Relaxed surfaces of Sr8TiZr3Ge4O24 (Pm-3m)

Miller indices refer to the conventional cell with roughly a = 7.9 Å. A slab's termination, or an adsorbate's site, needn't be the most stable one. Unless it was free, the lattice is the bulk crystal's, which may come from another functional.

A (100) slab (8 Ge, 48 O, 16 Sr, 2 Ti and 6 Zr atoms), relaxed in r2SCAN with the first 40 atoms held:
80
Lattice="7.8743 0 0 0 7.8743 0 0 0 29.2615" pbc="T T F"
O 3.937 0 11.619
O 0 3.937 11.619
O 0 0 11.73
Sr 1.937 1.937 11.687
Sr 5.937 1.937 11.687
Sr 1.937 5.937 11.687
Sr 5.937 5.937 11.687
O 3.937 3.937 11.8
Ge 0 0 13.687
O 1.869 0 13.687
Zr 3.937 0 13.687
O 6.005 0 13.687
O 0 1.869 13.687
O 3.937 2.05 13.687
Zr 0 3.937 13.687
O 2.05 3.937 13.687
Ge 3.937 3.937 13.687
O 5.824 3.937 13.687
O 3.937 5.824 13.687
O 0 6.005 13.687
O 0 0 15.645
O 3.937 3.937 15.574
Sr 1.937 1.937 15.687
Sr 5.937 1.937 15.687
Sr 1.937 5.937 15.687
Sr 5.937 5.937 15.687
O 3.937 0 15.755
O 0 3.937 15.755
Ti 0 0 17.624
O 1.98 0 17.624
Ge 3.937 0 17.624
O 5.895 0 17.624
O 3.937 1.869 17.624
O 0 1.98 17.624
Ge 0 3.937 17.624
O 1.869 3.937 17.624
Zr 3.937 3.937 17.624
O 6.005 3.937 17.624
O 0 5.895 17.624
O 3.937 6.005 17.624
O 3.937 3.937 7.681
O 0 0 7.811
O 3.937 0 7.832
O 0 3.937 7.832
Sr 1.938 1.938 7.981
Sr 5.936 1.938 7.981
Sr 1.938 5.936 7.981
Sr 5.936 5.936 7.981
Ti 0 0 9.723
O 1.981 0 9.747
Ge 3.937 0 9.701
O 5.893 0 9.747
O 3.937 1.872 9.745
O 0 1.981 9.747
Ge 0 3.937 9.701
O 1.872 3.937 9.745
Zr 3.937 3.937 9.717
O 6.002 3.937 9.745
O 0 5.893 9.747
O 3.937 6.002 9.745
O 0 0 19.55
O 3.937 0 19.557
O 0 3.937 19.557
O 3.937 3.937 19.646
Sr 1.944 1.944 19.651
Sr 5.93 1.944 19.651
Sr 1.944 5.93 19.651
Sr 5.93 5.93 19.651
Ge 0 0 21.374
Ge 3.937 3.937 21.446
O 1.86 0 21.517
O 6.014 0 21.517
O 0 1.86 21.517
O 0 6.014 21.517
Zr 3.937 0 21.556
O 3.937 2.066 21.584
Zr 0 3.937 21.556
O 2.066 3.937 21.584
O 5.808 3.937 21.584
O 3.937 5.808 21.584

A (100) slab (8 Ge, 48 O, 16 Sr, 2 Ti and 6 Zr atoms), relaxed in r2SCAN with the first 40 atoms held:
80
Lattice="7.8743 0 0 0 7.8743 0 0 0 29.2794" pbc="T T F"
Ge 0 0 11.637
O 1.869 0 11.637
Zr 3.937 0 11.637
O 6.005 0 11.637
O 0 1.869 11.637
O 3.937 2.05 11.637
Zr 0 3.937 11.637
O 2.05 3.937 11.637
Ge 3.937 3.937 11.637
O 5.824 3.937 11.637
O 3.937 5.824 11.637
O 0 6.005 11.637
O 3.937 3.937 13.524
O 0 0 13.595
Sr 1.937 1.937 13.637
Sr 5.937 1.937 13.637
Sr 1.937 5.937 13.637
Sr 5.937 5.937 13.637
O 3.937 0 13.705
O 0 3.937 13.705
Ti 0 0 15.574
O 1.98 0 15.574
Ge 3.937 0 15.574
O 5.895 0 15.574
O 3.937 1.869 15.574
O 0 1.98 15.574
Ge 0 3.937 15.574
O 1.869 3.937 15.574
Zr 3.937 3.937 15.574
O 6.005 3.937 15.574
O 0 5.895 15.574
O 3.937 6.005 15.574
O 3.937 0 17.444
O 0 3.937 17.444
Sr 1.937 1.937 17.512
Sr 5.937 1.937 17.512
Sr 1.937 5.937 17.512
Sr 5.937 5.937 17.512
O 0 0 17.554
O 3.937 3.937 17.624
O 3.937 1.843 7.605
O 1.843 3.937 7.605
Zr 3.937 3.937 7.633
O 6.031 3.937 7.605
O 3.937 6.031 7.605
Ti 0 0 7.842
O 1.983 0 7.765
Ge 3.937 0 7.797
O 5.892 0 7.765
O 0 1.983 7.765
Ge 0 3.937 7.797
O 0 5.892 7.765
Sr 1.948 1.948 9.525
Sr 5.926 1.948 9.525
Sr 1.948 5.926 9.525
Sr 5.926 5.926 9.525
O 3.937 0 9.596
O 0 3.937 9.596
O 3.937 3.937 9.613
O 0 0 9.68
O 1.878 0 19.502
Zr 3.937 0 19.544
O 5.997 0 19.502
O 0 1.878 19.502
O 3.937 2.053 19.529
Zr 0 3.937 19.544
O 2.053 3.937 19.529
O 5.821 3.937 19.529
O 3.937 5.821 19.529
O 0 5.997 19.502
Ge 0 0 19.565
Ge 3.937 3.937 19.562
Sr 1.975 1.975 21.331
Sr 5.899 1.975 21.331
Sr 1.975 5.899 21.331
Sr 5.899 5.899 21.331
O 0 0 21.446
O 3.937 3.937 21.459
O 3.937 0 21.595
O 0 3.937 21.595

A (210) slab (12 Ge, 72 O, 24 Sr, 3 Ti and 9 Zr atoms), relaxed in r2SCAN with the first 52 atoms held:
120
Lattice="7.8743 0 0 0 17.6075 0 0 0 27.7666" pbc="T T F"
O 0 0.836 12.049
Ge 0 5.282 12.138
O 1.869 5.282 12.138
Zr 3.937 5.282 12.138
O 6.005 5.282 12.138
O 3.937 9.648 12.065
Ti 0 14.086 12.138
O 1.98 14.086 12.138
Ge 3.937 14.086 12.138
O 5.895 14.086 12.138
O 3.937 0.917 12.211
O 0 9.729 12.227
O 0 3.61 12.974
O 0 12.315 13.024
O 3.937 12.414 12.974
Sr 1.937 16.685 13.005
Sr 5.937 16.685 13.005
O 3.937 3.449 13.055
Sr 1.937 7.909 13.06
Sr 5.937 7.909 13.06
O 3.937 14.922 13.81
Zr 0 1.761 13.899
O 2.05 1.761 13.899
Ge 3.937 1.761 13.899
O 5.824 1.761 13.899
O 0 6.158 13.889
Ge 0 10.565 13.899
O 1.869 10.565 13.899
Zr 3.937 10.565 13.899
O 6.005 10.565 13.899
O 0 14.971 13.909
O 3.937 6.207 13.988
O 3.937 0.073 14.743
Sr 1.937 13.22 14.738
Sr 5.937 13.22 14.738
Sr 1.937 4.444 14.793
Sr 5.937 4.444 14.793
O 3.937 8.715 14.824
O 0 8.814 14.775
O 0 17.519 14.824
O 3.937 2.605 15.587
O 0 11.4 15.571
O 0 2.686 15.749
Ti 0 7.043 15.66
O 1.98 7.043 15.66
Ge 3.937 7.043 15.66
O 5.895 7.043 15.66
O 3.937 11.481 15.733
Ge 0 15.847 15.66
O 1.869 15.847 15.66
Zr 3.937 15.847 15.66
O 6.005 15.847 15.66
O 3.937 13.951 7.749
O 1.657 12.515 8.364
O 6.217 12.515 8.364
Zr 3.937 12.283 8.543
O 3.937 16.53 8.636
O 0 7.37 8.718
Ge 0 12.247 8.901
Sr 2.228 14.983 9.304
Sr 5.647 14.983 9.304
O 3.937 10.385 9.45
O 3.937 1.958 9.627
Sr 1.853 6.068 9.674
Sr 6.021 6.068 9.674
O 0 10.695 9.671
O 1.621 0.054 9.99
O 6.254 0.054 9.99
Zr 3.937 0.143 10.092
Zr 0 8.67 10.137
O 3.937 4.583 10.273
O 2.095 8.694 10.308
O 5.78 8.694 10.308
O 0 13.36 10.315
O 0 4.458 10.416
O 3.937 13.103 10.387
Ge 3.937 8.869 10.453
Ge 0 17.476 10.583
Sr 2.107 2.765 11.132
Sr 5.767 2.765 11.132
O 3.937 7.134 11.074
Sr 1.917 11.352 11.313
Sr 5.958 11.352 11.313
O 3.937 15.716 11.268
O 0 15.847 11.25
O 0 7.021 11.424
O 3.937 5.315 16.386
Sr 2.005 1.036 16.523
Sr 5.869 1.036 16.523
O 0 14.185 16.506
Sr 1.795 9.532 16.619
Sr 6.079 9.532 16.619
O 0 5.212 16.663
O 3.937 14.036 16.659
Ge 3.937 12.383 17.241
Ge 0 3.463 17.365
O 0 7.72 17.376
O 3.937 7.859 17.353
O 1.82 3.654 17.542
O 6.054 3.654 17.542
O 0 16.815 17.453
O 3.937 16.59 17.567
Zr 3.937 3.677 17.684
Zr 0 12.194 17.727
O 2.308 12.183 17.817
O 5.566 12.183 17.817
O 3.937 1.669 18.145
Sr 2.059 6.269 18.076
Sr 5.815 6.269 18.076
O 0 10.361 18.156
O 0 1.861 18.312
Sr 1.719 15.019 18.505
Sr 6.155 15.019 18.505
Ge 3.937 0.129 18.948
Ti 0 0.042 19.106
O 3.937 4.994 19.075
O 0 13.477 19.159
O 2.256 17.457 19.408
O 5.619 17.457 19.408
O 0 16.237 20.042

A (310) slab (20 Ge, 120 O, 40 Sr, 5 Ti and 15 Zr atoms), relaxed in r2SCAN with the first 112 atoms held:
200
Lattice="7.8743 0 0 0 24.9008 0 0 0 30.4435" pbc="T T F"
Sr 1.937 1.265 12.044
Sr 5.937 1.265 12.044
Zr 0 7.47 12.083
O 2.05 7.47 12.083
Ge 3.937 7.47 12.083
O 5.824 7.47 12.083
Sr 1.937 13.676 12.123
Sr 5.937 13.676 12.123
Ti 0 19.921 12.083
O 1.98 19.921 12.083
Ge 3.937 19.921 12.083
O 5.895 19.921 12.083
O 0 24.247 12.612
O 0 5.508 12.737
O 3.937 5.68 12.68
O 0 11.824 12.695
O 0 18.043 12.709
O 3.937 18.147 12.674
O 3.937 11.859 12.8
O 3.937 24.304 12.783
Ge 0 3.735 13.328
O 1.869 3.735 13.328
Zr 3.937 3.735 13.328
O 6.005 3.735 13.328
Sr 1.937 10 13.348
Sr 5.937 10 13.348
Ge 0 16.186 13.328
O 1.869 16.186 13.328
Zr 3.937 16.186 13.328
O 6.005 16.186 13.328
Sr 1.937 22.371 13.309
Sr 5.937 22.371 13.309
O 0 1.962 13.92
O 3.937 8.067 13.874
O 0 14.328 13.947
O 3.937 20.512 13.857
O 3.937 1.79 13.977
O 0 8.124 14.045
O 3.937 14.224 13.982
O 0 20.547 13.961
Sr 1.937 18.695 14.534
Sr 5.937 18.695 14.534
Zr 0 0 14.573
O 2.05 0 14.573
Ge 3.937 0 14.573
O 5.824 0 14.573
Sr 1.937 6.205 14.613
Sr 5.937 6.205 14.613
Ti 0 12.45 14.573
O 1.98 12.45 14.573
Ge 3.937 12.45 14.573
O 5.895 12.45 14.573
O 0 16.777 15.102
O 0 4.354 15.186
O 0 10.572 15.199
O 3.937 10.677 15.165
O 0 22.939 15.227
O 3.937 23.11 15.17
O 3.937 4.389 15.29
O 3.937 16.834 15.273
Sr 1.937 2.53 15.838
Sr 5.937 2.53 15.838
Ge 0 8.715 15.819
O 1.869 8.715 15.819
Zr 3.937 8.715 15.819
O 6.005 8.715 15.819
Sr 1.937 14.901 15.799
Sr 5.937 14.901 15.799
Ge 0 21.166 15.819
O 1.869 21.166 15.819
Zr 3.937 21.166 15.819
O 6.005 21.166 15.819
O 3.937 13.041 16.347
O 3.937 0.597 16.364
O 0 6.858 16.438
O 0 19.392 16.41
O 0 0.654 16.535
O 3.937 6.753 16.472
O 0 13.076 16.451
O 3.937 19.221 16.467
Sr 1.937 11.225 17.024
Sr 5.937 11.225 17.024
Ti 0 4.98 17.064
O 1.98 4.98 17.064
Ge 3.937 4.98 17.064
O 5.895 4.98 17.064
Zr 0 17.431 17.064
O 2.05 17.431 17.064
Ge 3.937 17.431 17.064
O 5.824 17.431 17.064
Sr 1.937 23.636 17.103
Sr 5.937 23.636 17.103
O 0 9.306 17.592
O 0 3.102 17.69
O 3.937 3.207 17.655
O 0 15.469 17.717
O 3.937 15.64 17.66
O 0 21.785 17.676
O 3.937 9.364 17.763
O 3.937 21.82 17.78
Ge 0 1.245 18.309
O 1.869 1.245 18.309
Zr 3.937 1.245 18.309
O 6.005 1.245 18.309
Sr 1.937 7.431 18.289
Sr 5.937 7.431 18.289
Ge 0 13.695 18.309
O 1.869 13.695 18.309
Zr 3.937 13.695 18.309
O 6.005 13.695 18.309
Sr 1.937 19.96 18.328
Sr 5.937 19.96 18.328
O 3.937 20.353 7.716
O 1.659 18.826 8.141
O 6.215 18.826 8.141
Zr 3.937 18.579 8.248
Ge 0 18.482 8.631
O 3.937 16.554 8.865
O 3.937 22.836 8.959
O 0 16.821 9.138
Sr 2.252 21.209 9.379
Sr 5.622 21.209 9.379
Zr 0 14.799 9.669
O 2.046 14.912 9.664
Ge 3.937 14.92 9.716
O 5.829 14.912 9.664
O 0 12.901 10.245
O 3.937 13.159 10.197
O 3.937 19.123 10.191
O 0 19.375 10.193
O 3.937 0.807 10.387
O 0 6.404 10.369
O 1.618 23.761 10.474
O 6.257 23.761 10.474
Zr 3.937 23.87 10.581
Sr 1.983 17.369 10.839
Sr 5.892 17.369 10.839
O 1.883 11.235 10.902
Zr 3.937 11.186 10.877
O 5.991 11.235 10.902
Sr 1.786 4.889 10.995
Sr 6.088 4.889 10.995
Ge 0 11.204 11.011
Ge 0 23.476 11.018
O 3.937 3.381 11.377
O 3.937 9.207 11.39
O 3.937 15.596 11.407
O 3.937 21.622 11.406
O 0 21.768 11.428
O 0 3.072 11.512
O 0 9.502 11.548
O 0 15.51 11.556
O 0 5.378 18.873
O 3.937 5.582 18.856
O 0 11.948 18.934
O 3.937 18.027 18.879
O 3.937 24.166 18.89
O 0 24.262 18.868
O 0 18.13 18.999
O 3.937 11.781 19.087
Sr 1.911 3.794 19.321
Sr 5.963 3.794 19.321
Ge 3.937 10.057 19.39
O 1.967 22.426 19.533
Ge 3.937 22.446 19.549
O 5.907 22.426 19.533
Sr 2.014 16.346 19.575
Sr 5.86 16.346 19.575
Ti 0 22.517 19.601
Zr 0 9.76 19.831
O 2.311 9.761 19.916
O 5.564 9.761 19.916
O 0 7.909 19.994
O 3.937 20.641 20.041
O 0 1.755 20.116
O 0 14.423 20.229
O 3.937 1.738 20.292
O 3.937 14.258 20.27
O 0 20.54 20.458
Sr 1.951 0.054 20.607
Sr 5.923 0.054 20.607
Ge 0 18.66 20.733
O 1.829 18.812 20.891
O 6.045 18.812 20.891
Sr 1.704 12.463 20.999
Sr 6.171 12.463 20.999
Zr 3.937 18.821 21.083
O 3.937 16.783 21.324
O 3.937 23.046 21.323
O 0 10.851 21.438
O 0 16.938 21.439
O 0 23.134 21.372
Ge 3.937 15.125 21.84
Sr 2.074 21.366 21.818
Sr 5.801 21.366 21.818
Ti 0 15.004 21.976
O 2.259 14.762 22.248
O 5.615 14.762 22.248
O 3.937 19.953 22.643
O 0 13.478 22.707
